Ca2Ag5AuGa4 (Immm)

This crystal was built from CaAg3Ga2 (Cmmm; itself a constructed crystal) by replacing 16.7% of the Ag by Au in an ordered pattern.

How was it computed?
r2SCAN: meta-GGA DFT, gave the structure
HSE06: hybrid DFT, relaxed for itself
PBEsol: plane-wave DFT, relaxed for itself

Computing times, on virtual CPUs of a shared AMD EPYC server
Method | k-points | One run
r2SCAN | 6×6×6 | 97 s on 1 CPU
PBEsol | 6×6×6 | 74 s on 1 CPU
r2SCAN+SOC | 6×6×6 | 1.7 min on 4 CPUs
HSE06 | 6×6×6 | 75 s on 12 CPUs
One run is the wall time to compute the 12-atom cell from scratch, at fixed geometry with those k-points, plus any analysis of its bands, orbitals and charges, which differs between methods.

HSE06 tends to make a metal's bands too wide and its moments too large, so a GGA is often nearer to measurement. The density of states is a broadened average over interpolated bands, and can be 20% or more from the value at the Fermi level itself.

What does the calculation predict?
Property | r2SCAN | HSE06 | PBEsol
Formation energy (eV/atom) | −0.297 | −0.293 | −0.318
Volume per atom (Å³) | 19.45 | 19.87 | 18.98
Bulk modulus (GPa) | n/a | n/a | 83
Density of states within 0.4 eV of E_F (states/eV per atom) | 0.34 | 0.30 | 0.36
Shear modulus (GPa) | n/a | n/a | 35

It has no band gap in r2SCAN. It has none in HSE06 either.

What is known of its stability?
At 0 K, r2SCAN finds no imaginary vibration at the zone centre. Its r2SCAN energy of mixing from CaAg3Ga2 and CaAu3Ga2 in the Cmmm structure is −5 meV/atom.

Where are the atoms?
The crystal is orthorhombic (Immm). Its primitive cell in extended XYZ format, in Å:
12
Lattice="2.5568 -4.6807 0 5.537 -0.0141 4.5081 -5.537 0.0141 4.5081" pbc="T T T"
Ca 0 0 0.085
Ca 0 0 4.423
Ga -0.204 -4.66 2.254
Ga 2.76 -0.021 2.254
Ga 4.031 -2.347 2.254
Ga -1.474 -2.334 2.254
Au 1.278 -2.34 2.254
Ag 1.278 -2.34 6.762
Ag -2.729 -1.491 4.487
Ag 2.808 -1.505 4.529
Ag 5.286 -3.19 4.487
Ag -0.251 -3.176 4.529